Relaxed structures from a DFT study of interstitial C in GaAs (F-43m)

They can include metastable forms, forms that only their symmetry keeps from distorting, and reference structures, such as a clean host or a free molecule. Many lattices were held, and may come from another functional. Learned potentials proposed many of the starting structures, and made any amorphous part.

A supercell with the defect (108 As, 1 C and 108 Ga atoms, charge +1, net moment 1 μB), relaxed in HSE06:
217
Lattice="0 0 -17.0037 17.0042 0 0 0 -17.0043 0" pbc="T T T"
Ga 16.161 -17 -17.002
Ga 14.02 -14.078 -16.991
Ga 11.297 -11.29 -16.999
Ga 0.001 -5.662 -16.997
Ga 5.687 -5.692 -16.992
Ga 8.507 -2.852 -17.002
C 1.057 -0.006 -17
Ga 2.973 -2.894 -16.933
As 1.701 -15.729 -15.727
As 7.109 -15.579 -15.579
As 12.691 -15.576 -15.577
As 15.584 -12.787 -15.621
As 4.293 -12.727 -15.581
As 9.906 -12.732 -15.583
As 1.412 -9.926 -15.591
As 7.079 -9.909 -15.581
As 12.768 -9.927 -15.588
As 4.242 -7.086 -15.584
As 9.91 -7.119 -15.577
As 15.59 -7.083 -15.586
As 7.112 -4.281 -15.579
As 12.676 -4.314 -15.561
As 1.429 -4.239 -15.592
As 4.365 -1.45 -15.555
As 9.904 -1.426 -15.578
As 15.305 -1.548 -15.452
Ga 0.008 -14.322 -14.324
Ga 5.692 -14.167 -14.166
Ga 11.3 -14.152 -14.152
Ga 2.824 -11.351 -14.179
Ga 14.184 -11.356 -14.173
Ga 8.494 -11.325 -14.162
Ga 0.002 -8.505 -14.172
Ga 5.651 -8.509 -14.164
Ga 11.351 -8.516 -14.164
Ga 2.834 -5.668 -14.159
Ga 8.509 -5.7 -14.154
Ga 14.169 -5.678 -14.164
Ga 11.298 -2.852 -14.152
Ga 0.014 -2.824 -14.18
Ga 8.506 -0.002 -14.152
Ga 14.02 -16.991 -14.079
Ga 5.738 -2.875 -14.129
Ga 2.971 -0.073 -14.112
As 15.585 -15.621 -12.79
As 1.399 -12.849 -12.849
As 12.754 -12.755 -12.756
As 4.232 -9.931 -12.754
As 15.594 -9.932 -12.763
As 1.413 -7.085 -12.752
As 15.588 -4.241 -12.763
As 1.428 -1.413 -12.764
As 4.293 -15.581 -12.727
As 9.907 -15.582 -12.732
As 7.085 -12.743 -12.743
As 9.922 -9.919 -12.75
As 7.073 -7.1 -12.745
As 12.761 -7.095 -12.744
As 4.26 -4.259 -12.745
As 9.906 -4.274 -12.73
As 7.112 -1.425 -12.723
As 12.674 -1.443 -12.688
Ga 2.825 -14.179 -11.35
Ga 14.185 -14.173 -11.357
Ga 0.007 -11.387 -11.387
Ga 11.297 -17 -11.29
Ga 8.494 -14.163 -11.324
Ga 5.658 -11.334 -11.334
Ga 11.339 -11.335 -11.335
Ga 2.825 -8.509 -11.334
Ga 8.502 -8.507 -11.332
Ga 14.179 -8.513 -11.333
Ga 5.663 -5.681 -11.323
Ga 11.344 -5.679 -11.325
Ga 17 -5.666 -11.338
Ga 2.835 -2.845 -11.336
Ga 8.509 -2.85 -11.304
Ga 14.169 -2.84 -11.326
Ga 0 -0.007 -11.342
Ga 5.686 -0.012 -11.313
As 1.413 -15.592 -9.927
As 7.079 -15.582 -9.909
As 12.769 -15.587 -9.929
As 4.232 -12.754 -9.931
As 15.594 -12.762 -9.933
As 9.922 -12.749 -9.92
As 1.403 -9.942 -9.943
As 7.08 -9.92 -9.92
As 12.755 -9.919 -9.92
As 4.238 -7.092 -9.913
As 9.917 -7.088 -9.916
As 15.589 -7.086 -9.918
As 1.413 -4.252 -9.918
As 7.073 -4.26 -9.904
As 12.761 -4.26 -9.909
As 4.242 -1.42 -9.918
As 9.91 -1.427 -9.884
As 15.59 -1.418 -9.921
Ga 0.003 -14.172 -8.505
Ga 5.652 -14.165 -8.508
Ga 11.351 -14.164 -8.517
Ga 2.826 -11.334 -8.508
Ga 8.501 -11.332 -8.507
Ga 14.18 -11.333 -8.513
Ga 0.004 -8.502 -8.502
Ga 5.665 -8.502 -8.502
Ga 11.338 -8.502 -8.502
Ga 2.826 -5.671 -8.495
Ga 8.502 -5.672 -8.497
Ga 14.18 -5.671 -8.491
Ga 0.003 -2.832 -8.499
Ga 5.652 -2.84 -8.496
Ga 11.351 -2.84 -8.488
Ga 2.829 0 -8.502
Ga 8.487 0 -8.502
Ga 14.176 0 -8.502
As 4.242 -15.584 -7.086
As 9.911 -15.577 -7.121
As 15.59 -15.585 -7.083
As 1.413 -12.752 -7.086
As 7.073 -12.745 -7.1
As 12.761 -12.744 -7.096
As 4.238 -9.912 -7.092
As 9.917 -9.915 -7.089
As 15.589 -9.918 -7.086
As 1.403 -7.062 -7.062
As 7.08 -7.084 -7.085
As 12.755 -7.084 -7.085
As 4.232 -4.251 -7.074
As 9.923 -4.254 -7.085
As 15.594 -4.241 -7.071
As 1.412 -1.413 -7.077
As 7.08 -1.423 -7.095
As 12.768 -1.416 -7.076
Ga 0.001 -16.997 -5.662
Ga 5.687 -16.993 -5.691
Ga 2.834 -14.16 -5.667
Ga 8.51 -14.155 -5.7
Ga 14.169 -14.164 -5.678
Ga 5.663 -11.324 -5.681
Ga 11.344 -11.325 -5.68
Ga 16.999 -11.338 -5.666
Ga 2.826 -8.496 -5.671
Ga 8.501 -8.498 -5.672
Ga 14.18 -8.49 -5.671
Ga 5.659 -5.67 -5.67
Ga 11.34 -5.669 -5.668
Ga 2.825 -2.826 -5.654
Ga 8.495 -2.842 -5.68
Ga 11.298 -0.004 -5.713
Ga 0.008 -5.618 -5.618
Ga 14.185 -2.83 -5.646
As 7.112 -15.579 -4.283
As 12.676 -15.561 -4.315
As 4.259 -12.745 -4.259
As 9.907 -12.73 -4.275
As 1.413 -9.918 -4.253
As 7.073 -9.904 -4.26
As 12.761 -9.908 -4.261
As 4.233 -7.074 -4.251
As 9.922 -7.084 -4.255
As 7.086 -4.261 -4.261
As 4.294 -1.425 -4.279
As 9.907 -1.421 -4.272
As 1.429 -15.593 -4.238
As 15.587 -12.762 -4.242
As 15.594 -7.07 -4.242
As 1.4 -4.157 -4.157
As 12.755 -4.248 -4.249
As 15.586 -1.383 -4.214
Ga 8.506 -17.002 -2.851
Ga 2.974 -16.933 -2.891
Ga 11.299 -14.153 -2.852
Ga 5.739 -14.129 -2.875
Ga 11.302 -2.852 -2.852
Ga 14.024 -0.012 -2.923
Ga 0.014 -14.178 -2.827
Ga 2.834 -11.336 -2.844
Ga 8.51 -11.305 -2.849
Ga 14.168 -11.326 -2.84
Ga 0.003 -8.499 -2.833
Ga 5.652 -8.497 -2.839
Ga 11.351 -8.487 -2.84
Ga 2.826 -5.655 -2.826
Ga 8.495 -5.68 -2.841
Ga 14.186 -5.645 -2.83
Ga 5.693 -2.838 -2.838
Ga 0.014 -2.68 -2.682
As 15.307 -15.449 -1.551
As 4.367 -15.555 -1.451
As 9.904 -15.578 -1.427
As 1.428 -12.765 -1.412
As 7.112 -12.722 -1.425
As 12.674 -12.687 -1.444
As 4.242 -9.918 -1.42
As 9.91 -9.883 -1.428
As 15.59 -9.92 -1.419
As 1.413 -7.077 -1.413
As 7.08 -7.095 -1.423
As 12.769 -7.075 -1.417
As 4.295 -4.279 -1.425
As 9.908 -4.271 -1.422
As 15.587 -4.212 -1.383
As 7.11 -1.425 -1.425
As 12.692 -1.426 -1.427
As 1.704 -1.278 -1.277
Ga 2.972 -14.115 -0.073
Ga 8.506 -14.153 -0.002
Ga 0 -11.342 -0.008
Ga 5.686 -11.314 -0.011
Ga 2.829 -8.502 0
Ga 8.487 -8.502 0.001
Ga 14.176 -8.502 0
Ga 11.299 -5.713 -0.004
Ga 14.023 -2.922 -0.012
Ga 5.724 0 0
Ga 11.294 0 0
